Relaxed structures from a DFT study of interstitial H in amorphous InGaZnO4

They can include metastable forms and reference structures, such as a clean host or a free molecule. Learned potentials proposed many of the starting structures, and made any amorphous part.

A periodic cell (Ga24HIn24O96Zn24, charge +1), relaxed in HSE06:
169
Lattice="12.9229 0 0 0 12.9229 0 0 0 12.9229" pbc="T T T"
O 1.784 6.873 0.006
O 5.762 0.746 0.085
Ga 7.076 4.992 0.197
H 11.575 7.287 0.214
Ga 12.702 10.812 0.222
O 1.58 3.999 0.615
O 8.602 8.479 0.579
In 3.762 0.492 0.661
O 10.78 0.215 0.774
O 8.875 5.552 0.784
O 11.319 9.8 0.752
O 6.311 10.519 0.866
In 6.629 8.492 1.039
Ga 3.357 4.173 1.152
O 4.665 8.031 1.298
O 3.371 11.112 1.29
O 8.025 12.915 1.372
O 12.088 2.314 1.64
O 0.35 11.828 1.571
Ga 0.131 0.717 1.727
O 7.018 3.765 1.671
Zn 6.57 1.15 1.832
Ga 9.008 7.145 1.791
O 2.022 0.921 1.939
Ga 1.767 6.934 1.875
In 9.229 3.776 2.003
In 12.879 4.313 1.954
Ga 5.101 11.117 2.05
O 3.187 5.818 2.175
Ga 9.617 12.9 2.201
Zn 2.073 11.808 2.533
O 4.944 12.884 2.463
Zn 10.937 9.584 2.639
O 7.315 7.24 2.684
O 10.462 7.62 2.724
O 2.237 8.523 2.699
O 3.702 3.293 2.753
O 11.002 4.412 2.947
O 0.384 6.243 2.865
Ga 4.051 8.427 2.961
O 9.554 1.593 3.23
O 10.206 11.463 3.168
O 4.964 9.96 3.432
O 12.598 0.676 3.585
Ga 6.784 3.685 3.583
O 6.533 1.843 3.686
In 2.188 2.204 3.715
O 0.525 3.388 3.849
Zn 3.885 5.023 3.792
Zn 11.296 6.267 3.797
In 11.453 2.398 3.858
O 8.493 4.339 3.903
O 12.289 9.8 4.102
O 5.753 5 4.229
Ga 6.435 6.711 4.239
Zn 1.312 9.369 4.214
Zn 5.069 0.62 4.331
O 1.677 11.292 4.28
O 4.706 7.465 4.365
In 12.475 11.88 4.622
Zn 8.187 1.312 4.731
Zn 1.044 6.31 4.817
O 7.984 9.771 4.76
Zn 9.18 11.256 4.771
O 3.26 0.985 4.858
Zn 6.032 10.192 5.021
O 2.82 5.499 5.364
O 12.258 5.691 5.488
O 10.316 7.73 5.554
O 1.647 8.013 5.574
O 5.104 12.024 5.564
Zn 9.267 4.011 5.655
Zn 11.472 9.238 5.748
O 11.076 2.916 5.846
O 7.21 7.169 5.825
Ga 8.612 8.382 5.777
O 8.166 12.592 5.826
Zn 12.895 3.88 5.943
Zn 3.503 7.364 5.88
In 2.766 12.22 5.949
O 7.841 2.74 5.971
O 10.849 11.544 6.017
O 1.778 3.027 6.343
O 0.62 12.762 6.401
Ga 2.935 4.375 6.821
Zn 10.975 6.316 6.839
O 5.889 9.821 6.925
O 2.531 10.417 6.878
Zn 6.47 12.007 6.913
O 4.604 3.781 7.335
Zn 1.269 9.025 7.257
O 9.752 4.844 7.387
O 12.356 9.612 7.393
O 8.609 8.792 7.592
In 9.367 12.346 7.578
In 1.039 1.585 7.724
Ga 7.682 2.189 7.663
O 4.139 7.729 7.69
Zn 4.133 9.891 7.672
O 2.965 0.609 7.825
In 6.54 8.041 7.784
In 12.362 11.673 7.782
O 6.28 1.002 7.912
O 9.285 1.412 8.14
In 10.883 2.744 8.094
O 12.806 3.494 8.075
O 2.307 5.39 8.241
In 4.464 1.972 8.321
O 12.066 0.868 8.503
O 11.291 7.207 8.472
Zn 5.873 4.641 8.643
O 7.566 11.756 8.632
In 10.352 9.068 8.742
O 6.992 6.231 8.825
O 10.512 11.194 8.827
O 7.529 3.581 8.858
Ga 2.933 7.01 8.901
Ga 8.837 4.944 9.007
O 1.417 8.07 9.014
Zn 0.776 4.669 9.244
O 4.04 10.852 9.357
O 0.846 11.721 9.465
Ga 12.648 7.501 9.656
Ga 6.461 12.884 9.712
In 2.883 12.55 9.792
O 10.135 3.693 9.896
O 6.24 8.767 9.857
O 1.571 1.459 10.015
O 4.769 3.559 10.018
O 4.754 0.779 10.055
Zn 8.005 10.523 10.14
O 8.946 8.836 10.422
O 11.835 8.986 10.415
In 12.632 0.427 10.474
O 0.001 5.936 10.513
O 3.776 6.518 10.469
Zn 0.343 10.219 10.508
O 8.999 5.883 10.606
Ga 5.133 10.054 10.565
In 7.465 7.268 10.69
O 7.381 1.134 10.777
O 1.912 4.299 10.939
Ga 3.731 4.72 10.933
In 8.806 2.536 10.977
O 6.358 11.399 10.972
O 10.513 1.1 11.23
In 5.632 2.227 11.553
O 11.963 11.664 11.629
O 7.143 3.706 11.82
O 4.016 9.299 11.827
In 1.755 2.438 11.906
O 8.989 11.155 11.889
O 2.914 12.318 11.905
In 10.398 5.243 11.987
Ga 10.28 12.363 12.047
Ga 0.855 5.453 12.133
In 10.08 9.152 12.15
O 1.165 9.962 12.279
O 0.05 1.398 12.358
O 6.484 6.711 12.486
In 3.943 7.204 12.487
O 10.901 7.226 12.458
Ga 2.862 10.567 12.52
O 3.658 2.428 12.691
O 4.28 5.044 12.68
Zn 7.176 11.982 12.768
Ga 11.225 1.929 12.914
O 9.862 3.186 12.885
O 12.206 4.839 12.899

A periodic cell (Ga24HIn24O96Zn24, charge +1), relaxed in r2SCAN:
169
Lattice="12.9229 0 0 0 12.9229 0 0 0 12.9229" pbc="T T T"
O 1.88 6.823 0.008
O 5.808 0.664 0.083
Ga 11.2 1.97 0.075
O 8.52 8.316 0.062
O 9.671 2.963 0.158
Ga 7.013 5.013 0.159
Ga 12.704 10.779 0.297
In 3.782 0.453 0.654
O 1.616 3.958 0.709
O 8.754 5.493 0.762
O 11.24 9.827 0.777
O 6.386 10.399 0.849
O 10.835 0.203 0.861
Ga 9.685 7.071 0.924
In 6.756 8.374 1.149
Ga 3.379 4.205 1.225
O 3.383 11.034 1.314
O 4.755 7.925 1.437
O 8.064 12.739 1.43
O 0.382 11.809 1.622
Ga 0.156 0.725 1.686
O 12.107 2.347 1.692
O 6.895 3.856 1.718
O 2.063 0.933 1.95
Zn 6.597 0.916 1.854
Ga 1.798 6.937 1.871
In 12.799 4.383 1.955
Ga 5.145 11.016 1.998
In 9.065 3.822 2.068
Ga 9.641 0.018 2.266
O 3.147 5.733 2.314
O 4.948 12.775 2.455
O 10.087 7.655 2.614
Zn 2.119 11.821 2.562
O 3.979 3.145 2.654
O 2.251 8.553 2.655
Zn 10.843 9.54 2.659
O 0.339 6.3 2.759
O 10.904 4.39 2.932
O 7.396 7.337 2.915
H 8.365 7.554 2.963
Ga 4.069 8.459 3.048
Ga 5.775 3.428 3.143
O 9.467 1.69 3.239
O 10.295 11.541 3.27
O 5.064 9.948 3.454
O 12.661 0.71 3.591
O 6.415 1.764 3.639
In 2.186 2.227 3.738
O 0.563 3.466 3.839
In 11.455 2.403 3.855
Zn 10.587 6.153 3.922
Zn 3.991 5.687 4.037
O 8.74 5.089 4.14
Zn 1.264 9.373 4.111
O 12.211 9.754 4.063
O 5.748 4.919 4.197
Zn 5.043 0.455 4.331
O 1.625 11.276 4.279
Ga 7.168 6.067 4.357
O 4.389 7.545 4.564
In 12.365 11.86 4.552
Zn 8.084 1.414 4.717
Zn 0.831 6.248 4.687
O 3.263 0.966 4.834
O 8.07 9.79 4.754
Zn 9.212 11.315 4.862
Zn 6.087 10.073 5.055
O 2.608 5.605 5.435
O 12.115 5.59 5.463
O 10.332 7.575 5.464
O 1.159 8.044 5.585
Zn 11.902 8.701 5.65
O 5.026 11.957 5.626
Zn 9.344 4.045 5.694
Ga 8.67 8.372 5.745
O 7.289 7.117 5.845
O 8.092 12.675 5.795
O 7.851 2.863 5.936
O 11.052 2.916 5.857
Zn 12.883 3.867 5.952
Zn 3.125 7.571 5.99
In 2.721 12.191 5.957
O 10.813 11.864 6.053
O 1.758 3.018 6.341
O 0.638 12.763 6.405
Ga 2.852 4.43 6.828
O 2.581 10.285 6.778
Zn 11.001 6.209 6.9
Zn 6.456 12.05 6.888
O 5.941 9.803 6.953
O 4.533 3.818 7.303
O 12.258 9.633 7.326
Zn 1.214 9.14 7.377
O 9.735 4.812 7.515
O 8.661 8.761 7.54
Ga 7.649 2.289 7.634
In 9.361 12.499 7.566
In 1.012 1.582 7.739
O 4.058 7.77 7.712
Zn 4.175 9.884 7.687
In 12.289 11.737 7.741
O 2.943 0.587 7.837
In 6.579 8.028 7.799
O 6.268 1.067 7.866
O 12.796 3.543 8.09
O 9.242 1.537 8.194
In 10.858 2.835 8.202
In 4.429 1.987 8.3
O 2.276 5.405 8.311
O 12.034 0.915 8.529
O 11.331 7.206 8.457
Zn 5.746 4.66 8.646
In 10.419 9.139 8.597
O 7.569 11.818 8.585
O 6.916 6.213 8.778
O 10.472 11.269 8.834
O 7.455 3.625 8.878
Ga 8.538 5.15 8.897
Ga 2.948 7.017 8.96
O 1.427 8.105 9.068
Zn 0.792 4.634 9.302
O 4.026 10.81 9.379
O 0.829 11.719 9.435
Ga 12.679 7.515 9.642
Ga 6.483 0 9.694
In 2.879 12.542 9.811
O 6.27 8.724 9.894
O 4.76 0.759 10.038
O 4.706 3.541 10.002
O 1.538 1.462 10.062
O 10.296 3.698 10.115
Zn 8.134 10.65 10.088
O 9.056 8.959 10.272
O 11.884 9.012 10.386
In 12.6 0.426 10.513
O 8.969 5.956 10.495
O 3.788 6.49 10.51
Zn 0.394 10.257 10.544
O 12.822 5.93 10.553
Ga 5.181 10.047 10.573
O 7.405 1.173 10.758
In 7.628 7.477 10.915
O 6.409 11.404 10.941
O 1.885 4.307 10.99
Ga 3.722 4.696 10.985
In 8.812 2.609 11.106
O 10.571 1.101 11.284
In 10.782 5.35 11.401
In 5.62 2.189 11.551
O 11.969 11.612 11.673
O 7.065 3.719 11.809
O 4.068 9.283 11.861
O 9.024 11.182 11.877
O 2.908 12.261 11.919
In 1.726 2.422 11.982
In 10.293 9.191 11.952
Ga 10.309 12.382 12.134
Ga 0.883 5.431 12.208
O 1.152 9.909 12.319
O 0.072 1.309 12.492
O 6.372 6.716 12.495
In 4.098 7.202 12.516
O 10.882 7.159 12.466
Ga 2.861 10.507 12.542
O 3.679 2.368 12.642
O 4.308 4.999 12.734
Zn 7.239 11.878 12.748
O 12.222 4.646 12.788

A periodic cell (Ga24HIn24O96Zn24, charge +1), relaxed in HSE06:
169
Lattice="12.9229 0 0 0 12.9229 0 0 0 12.9229" pbc="T T T"
O 1.879 6.818 0.019
O 5.793 0.674 0.073
Ga 11.207 1.96 0.08
O 8.512 8.313 0.058
O 9.67 2.932 0.187
Ga 7.041 5.01 0.162
Ga 12.726 10.761 0.278
In 3.781 0.445 0.63
O 1.615 3.962 0.714
O 8.783 5.485 0.749
O 11.261 9.814 0.757
O 10.86 0.195 0.874
Ga 9.687 7.076 0.917
O 6.404 10.388 0.884
Ga 3.367 4.239 1.23
In 6.755 8.364 1.152
O 3.388 11.028 1.302
O 4.757 7.931 1.424
O 8.082 12.765 1.4
O 0.404 11.804 1.585
Ga 0.143 0.706 1.688
O 12.124 2.34 1.686
O 6.928 3.877 1.733
Zn 6.592 0.9 1.839
O 2.06 0.922 1.938
Ga 1.793 6.936 1.877
In 12.803 4.37 1.959
Ga 5.137 11.004 2.002
In 9.085 3.825 2.066
Ga 9.646 0.02 2.262
O 3.155 5.753 2.322
O 4.941 12.766 2.437
O 3.987 3.168 2.641
O 10.095 7.659 2.6
Zn 10.839 9.564 2.649
Zn 2.118 11.814 2.551
O 2.246 8.549 2.657
O 0.35 6.276 2.765
O 10.912 4.373 2.93
O 7.415 7.327 2.898
H 8.379 7.546 2.943
Ga 4.063 8.448 3.039
Ga 5.787 3.433 3.133
O 9.474 1.684 3.237
O 10.254 11.522 3.251
O 5.051 9.939 3.454
O 12.601 0.671 3.566
O 6.403 1.762 3.622
In 2.211 2.222 3.683
In 11.461 2.393 3.848
O 0.578 3.424 3.825
Zn 10.588 6.155 3.917
Zn 3.999 5.677 4.051
Zn 1.261 9.382 4.11
O 12.209 9.779 4.068
O 5.766 4.92 4.185
O 8.763 5.097 4.151
Zn 5.019 0.45 4.315
O 1.626 11.289 4.28
Ga 7.188 6.064 4.352
O 4.372 7.539 4.553
In 12.379 11.862 4.588
Zn 8.079 1.426 4.706
Zn 0.828 6.245 4.702
O 3.243 0.975 4.828
O 8.065 9.795 4.779
Zn 9.204 11.323 4.857
Zn 6.076 10.067 5.064
O 2.609 5.587 5.444
O 12.118 5.581 5.476
O 10.341 7.585 5.465
O 1.158 8.054 5.587
O 5.022 11.961 5.625
Zn 9.358 4.026 5.701
Ga 8.675 8.37 5.742
Zn 11.903 8.721 5.653
O 11.056 2.9 5.839
O 7.297 7.124 5.828
O 8.098 12.688 5.794
O 7.851 2.865 5.933
Zn 12.86 3.846 5.969
Zn 3.124 7.547 5.99
In 2.709 12.207 5.961
O 10.815 11.873 6.056
O 1.724 3.021 6.394
O 0.627 12.765 6.419
Ga 2.827 4.424 6.847
O 2.571 10.327 6.804
Zn 10.988 6.209 6.902
Zn 6.453 12.098 6.878
O 5.93 9.781 6.961
O 4.5 3.801 7.317
O 12.257 9.658 7.33
Zn 1.213 9.152 7.376
O 9.739 4.801 7.535
O 8.675 8.744 7.538
Ga 7.648 2.296 7.628
In 9.358 12.511 7.552
O 4.007 7.781 7.72
Zn 4.163 9.878 7.695
O 2.937 0.596 7.846
In 1.002 1.576 7.764
In 6.612 8.043 7.807
In 12.278 11.748 7.755
O 6.264 1.083 7.857
O 12.764 3.529 8.127
O 9.248 1.545 8.165
In 10.844 2.839 8.248
In 4.428 1.979 8.303
O 2.259 5.412 8.321
O 11.34 7.232 8.441
O 12.036 0.907 8.555
Zn 5.73 4.654 8.631
In 10.419 9.143 8.595
O 7.571 11.843 8.582
O 6.9 6.21 8.725
O 10.447 11.266 8.812
O 7.441 3.635 8.856
Ga 8.507 5.163 8.88
Ga 2.921 7.024 8.973
O 1.407 8.115 9.078
Zn 0.778 4.639 9.308
O 4.045 10.812 9.392
O 0.831 11.724 9.435
Ga 12.665 7.522 9.646
Ga 6.49 0.001 9.704
In 2.887 12.536 9.806
O 6.281 8.698 9.906
O 4.767 0.755 10.026
O 4.697 3.544 10.014
O 1.543 1.454 10.069
Zn 8.178 10.686 10.084
O 10.286 3.682 10.165
O 9.065 8.972 10.275
O 11.878 9.021 10.386
In 12.616 0.424 10.524
O 8.96 5.967 10.473
O 3.76 6.491 10.52
Zn 0.408 10.248 10.532
O 12.805 5.938 10.555
Ga 5.205 10.039 10.567
O 7.398 1.199 10.743
In 7.651 7.493 10.941
O 6.435 11.394 10.94
O 1.869 4.31 11.001
Ga 3.706 4.697 10.987
In 8.809 2.599 11.156
O 10.573 1.091 11.304
In 10.774 5.356 11.396
In 5.613 2.19 11.543
O 11.991 11.619 11.673
O 7.066 3.702 11.833
In 10.298 9.19 11.947
O 4.095 9.279 11.86
O 9.056 11.18 11.885
O 2.928 12.246 11.906
In 1.726 2.429 11.979
Ga 0.871 5.439 12.212
Ga 10.338 12.377 12.15
O 1.174 9.904 12.301
O 10.857 7.163 12.442
O 0.073 1.328 12.475
O 6.386 6.704 12.502
In 4.1 7.198 12.513
Ga 2.881 10.499 12.53
O 3.667 2.347 12.618
O 4.289 5.005 12.73
O 12.213 4.678 12.803
Zn 7.259 11.846 12.759

A periodic cell (Ga24HIn24O96Zn24, charge +1), relaxed in r2SCAN:
169
Lattice="12.9229 0 0 0 12.9229 0 0 0 12.9229" pbc="T T T"
Ga 11.204 1.973 0.035
O 5.791 0.718 0.088
O 9.74 3.073 0.053
O 8.538 8.339 0.095
Ga 6.939 4.976 0.21
Ga 12.73 10.793 0.266
In 3.786 0.474 0.684
O 1.595 4.003 0.657
O 11.286 9.819 0.73
O 10.835 0.206 0.84
O 8.627 5.582 0.859
Ga 9.671 7.085 0.986
O 6.424 10.487 0.956
In 6.742 8.439 1.072
Ga 3.379 4.139 1.196
O 3.414 11.098 1.315
O 8.04 0.005 1.401
O 4.75 8.007 1.382
O 0.344 11.786 1.648
Ga 0.123 0.709 1.655
O 12.068 2.348 1.684
O 6.876 3.69 1.662
Zn 6.592 1.203 1.829
Ga 1.785 6.938 1.85
O 2.026 0.901 1.921
In 12.821 4.358 1.935
In 9.175 3.871 1.951
Ga 5.156 11.109 2.076
O 3.201 5.812 2.189
Ga 9.628 12.889 2.24
O 4.983 12.881 2.48
O 10.335 7.653 2.582
Zn 10.916 9.549 2.612
Zn 2.105 11.811 2.553
O 2.252 8.532 2.676
O 3.669 3.26 2.81
O 0.361 6.286 2.816
O 10.95 4.494 2.928
O 7.193 7.693 3.046
Ga 4.062 8.452 2.999
O 10.224 11.421 3.187
O 9.571 1.5 3.346
H 7.59 8.48 3.516
O 4.918 10.008 3.5
O 12.691 0.72 3.584
Ga 6.727 3.675 3.574
O 6.514 1.831 3.722
In 2.094 2.163 3.733
In 11.435 2.409 3.847
Zn 3.802 4.984 3.827
Zn 11.134 6.346 3.775
O 0.491 3.454 3.864
O 8.443 4.298 3.891
O 12.28 9.757 4.057
O 5.7 5.03 4.194
Zn 1.298 9.347 4.176
Zn 5.053 0.625 4.341
O 1.67 11.259 4.285
Ga 6.291 6.733 4.416
O 4.611 7.526 4.484
In 12.444 11.87 4.538
O 7.947 9.682 4.683
O 3.236 0.959 4.847
Zn 8.167 1.293 4.762
Zn 0.98 6.308 4.751
Zn 9.152 11.208 4.768
Zn 5.968 10.215 5.083
O 2.758 5.513 5.379
O 12.201 5.699 5.436
O 10.316 7.697 5.471
Zn 9.261 3.987 5.621
O 1.565 8.004 5.569
O 5.09 12.042 5.612
Zn 11.461 9.243 5.708
Ga 8.612 8.334 5.777
O 8.153 12.537 5.83
O 11.057 2.948 5.853
Zn 12.884 3.905 5.91
O 7.2 7.132 5.935
O 7.828 2.733 5.996
Zn 3.394 7.376 5.953
O 10.841 11.479 5.991
In 2.751 12.2 5.953
O 1.766 3.013 6.317
O 0.607 12.761 6.371
Ga 2.912 4.366 6.818
Zn 10.986 6.288 6.819
O 2.521 10.401 6.919
O 5.909 9.852 6.982
Zn 6.466 12.023 6.956
Zn 1.254 9.017 7.246
O 4.593 3.778 7.309
O 9.696 4.868 7.373
O 12.329 9.578 7.388
O 8.643 8.825 7.546
In 9.391 12.374 7.577
In 1.018 1.59 7.714
Ga 7.682 2.208 7.698
O 4.155 7.743 7.719
Zn 4.132 9.893 7.709
O 2.941 0.596 7.844
In 12.384 11.68 7.765
O 6.285 1.005 7.926
In 6.559 8.076 7.875
In 10.87 2.805 8.12
O 12.806 3.547 8.05
O 9.294 1.442 8.17
In 4.452 1.963 8.322
O 2.316 5.386 8.26
O 12.062 0.89 8.496
O 11.304 7.169 8.462
In 10.418 9.102 8.641
Zn 5.803 4.637 8.663
O 7.599 11.781 8.652
Ga 8.593 5.151 8.842
O 6.945 6.213 8.801
O 10.557 11.233 8.837
O 7.525 3.6 8.895
Ga 2.981 6.993 8.933
O 1.459 8.063 9.008
Zn 0.819 4.624 9.265
O 4.064 10.828 9.401
O 0.857 11.723 9.462
Ga 12.706 7.499 9.587
Ga 6.492 12.906 9.742
In 2.888 12.544 9.818
O 6.311 8.747 9.945
O 4.729 3.536 10
O 10.295 3.711 10.001
O 4.76 0.765 10.072
O 1.537 1.476 10.061
Zn 8.104 10.611 10.172
O 9.062 8.929 10.297
O 11.918 8.976 10.387
In 12.605 0.433 10.498
O 9.009 5.941 10.457
O 12.842 5.918 10.514
O 3.802 6.492 10.498
Zn 0.412 10.238 10.539
Ga 5.19 10.057 10.607
O 7.416 1.188 10.768
In 7.639 7.411 10.927
In 8.805 2.657 11.03
O 1.908 4.305 10.956
Ga 3.741 4.699 10.972
O 6.402 11.417 11.009
O 10.575 1.109 11.262
In 10.812 5.341 11.356
In 5.632 2.217 11.565
O 11.983 11.623 11.649
O 7.071 3.759 11.782
O 4.076 9.29 11.874
O 9.022 11.18 11.906
O 2.912 12.294 11.926
In 1.73 2.426 11.971
In 10.315 9.148 11.96
Ga 10.314 12.379 12.108
Ga 0.89 5.424 12.183
O 1.19 9.932 12.312
O 0.076 1.309 12.494
O 6.359 6.72 12.502
O 10.834 7.114 12.476
In 4.068 7.185 12.526
Ga 2.894 10.541 12.55
O 3.664 2.419 12.713
O 4.328 4.987 12.719
O 12.223 4.635 12.752
Zn 7.225 11.97 12.807
O 1.84 6.854 12.902

A periodic cell (Ga24HIn24O96Zn24, charge +1), relaxed in HSE06:
169
Lattice="12.9229 0 0 0 12.9229 0 0 0 12.9229" pbc="T T T"
Ga 11.204 1.953 0.049
O 5.771 0.74 0.085
O 9.729 3.029 0.095
O 8.537 8.342 0.101
Ga 6.969 4.987 0.206
Ga 12.75 10.774 0.247
In 3.78 0.478 0.672
O 1.582 4.012 0.657
O 11.31 9.799 0.706
O 8.666 5.584 0.832
O 10.859 0.185 0.856
Ga 9.69 7.096 0.97
O 6.427 10.479 0.973
In 6.749 8.438 1.078
Ga 3.363 4.16 1.193
O 3.416 11.093 1.307
O 8.059 0.031 1.355
O 4.762 8 1.369
O 0.372 11.775 1.61
Ga 0.11 0.683 1.66
O 12.08 2.33 1.685
O 6.898 3.737 1.663
Zn 6.59 1.176 1.824
O 2.021 0.894 1.921
In 9.185 3.897 1.947
In 12.823 4.334 1.936
Ga 1.78 6.929 1.852
Ga 5.144 11.096 2.075
O 3.202 5.819 2.193
Ga 9.624 12.868 2.233
Zn 2.105 11.807 2.548
O 4.976 12.869 2.467
O 10.366 7.643 2.563
Zn 10.911 9.561 2.597
O 2.255 8.519 2.675
O 3.657 3.275 2.799
O 0.37 6.257 2.821
O 10.963 4.468 2.922
Ga 4.065 8.434 2.985
O 7.187 7.706 3.051
O 10.122 11.356 3.137
O 9.586 1.444 3.371
H 7.575 8.489 3.525
O 4.914 9.991 3.492
O 12.641 0.672 3.566
Ga 6.745 3.675 3.563
O 6.511 1.833 3.705
In 2.111 2.16 3.699
Zn 11.173 6.33 3.745
In 11.432 2.379 3.843
Zn 3.82 4.993 3.828
O 0.49 3.404 3.858
O 8.466 4.259 3.886
O 12.284 9.793 4.057
O 5.722 5.028 4.19
Zn 1.296 9.351 4.165
Zn 5.038 0.624 4.328
O 1.687 11.268 4.292
Ga 6.292 6.735 4.419
O 4.607 7.506 4.469
In 12.492 11.874 4.599
O 7.927 9.676 4.7
O 3.22 0.968 4.848
Zn 8.164 1.293 4.76
Zn 0.985 6.306 4.769
Zn 9.137 11.206 4.762
Zn 5.952 10.213 5.088
O 2.762 5.498 5.387
O 12.202 5.693 5.435
O 10.311 7.727 5.483
Zn 9.273 3.954 5.633
O 1.569 8.011 5.565
O 5.085 12.047 5.61
Zn 11.449 9.277 5.704
O 11.061 2.926 5.846
Ga 8.602 8.337 5.786
O 8.152 12.533 5.838
Zn 12.865 3.883 5.909
O 7.19 7.141 5.936
Zn 3.395 7.37 5.948
O 7.822 2.725 5.997
O 10.842 11.493 5.977
In 2.757 12.212 5.962
O 1.739 3.017 6.361
O 0.61 12.756 6.397
Ga 2.895 4.362 6.832
Zn 10.973 6.301 6.807
O 2.534 10.418 6.916
O 5.902 9.852 6.993
Zn 6.466 12.037 6.955
Zn 1.256 9.037 7.237
O 4.565 3.764 7.33
O 9.699 4.866 7.385
O 12.334 9.608 7.382
O 8.639 8.813 7.557
In 9.387 12.384 7.565
In 1.015 1.59 7.742
Ga 7.681 2.21 7.7
O 4.135 7.748 7.722
Zn 4.126 9.893 7.731
In 12.379 11.689 7.79
O 2.938 0.608 7.86
O 6.282 1.014 7.931
In 6.563 8.089 7.882
O 9.302 1.449 8.142
O 12.782 3.533 8.08
In 10.863 2.809 8.153
In 4.454 1.958 8.333
O 2.307 5.393 8.266
O 11.314 7.199 8.441
O 12.07 0.884 8.521
In 10.412 9.104 8.638
Zn 5.79 4.633 8.663
O 7.606 11.805 8.659
Ga 8.56 5.169 8.82
O 6.927 6.22 8.777
O 10.538 11.229 8.807
O 7.513 3.614 8.868
Ga 2.967 7 8.935
O 1.449 8.07 9.003
Zn 0.807 4.634 9.265
O 4.066 10.831 9.423
O 0.863 11.733 9.466
Ga 12.7 7.513 9.58
In 2.894 12.549 9.825
Ga 6.5 12.918 9.751
O 4.718 3.542 10.019
O 10.295 3.689 10.048
O 6.315 8.738 9.952
O 4.767 0.768 10.071
O 1.542 1.473 10.075
Zn 8.13 10.636 10.171
O 9.066 8.939 10.3
O 9.008 5.953 10.427
O 11.914 8.99 10.376
In 12.619 0.437 10.512
O 12.83 5.933 10.509
O 3.776 6.497 10.504
Zn 0.425 10.234 10.527
Ga 5.206 10.057 10.61
O 7.411 1.22 10.757
In 7.655 7.421 10.93
O 1.887 4.31 10.965
Ga 3.719 4.705 10.974
O 6.418 11.418 11.008
In 8.81 2.655 11.08
O 10.579 1.097 11.285
In 10.812 5.356 11.333
In 5.628 2.227 11.564
O 12.003 11.629 11.647
O 7.076 3.754 11.794
O 4.097 9.291 11.879
O 9.05 11.176 11.908
O 2.932 12.29 11.924
In 1.724 2.437 11.971
In 10.317 9.152 11.951
Ga 10.34 12.37 12.123
Ga 0.874 5.435 12.187
O 1.212 9.93 12.292
O 10.817 7.126 12.438
O 0.076 1.326 12.484
O 6.378 6.717 12.498
In 4.07 7.186 12.521
Ga 2.909 10.54 12.541
O 3.645 2.42 12.708
O 4.3 5.002 12.714
O 12.207 4.67 12.761
Zn 7.236 11.946 12.812
O 1.837 6.851 12.91
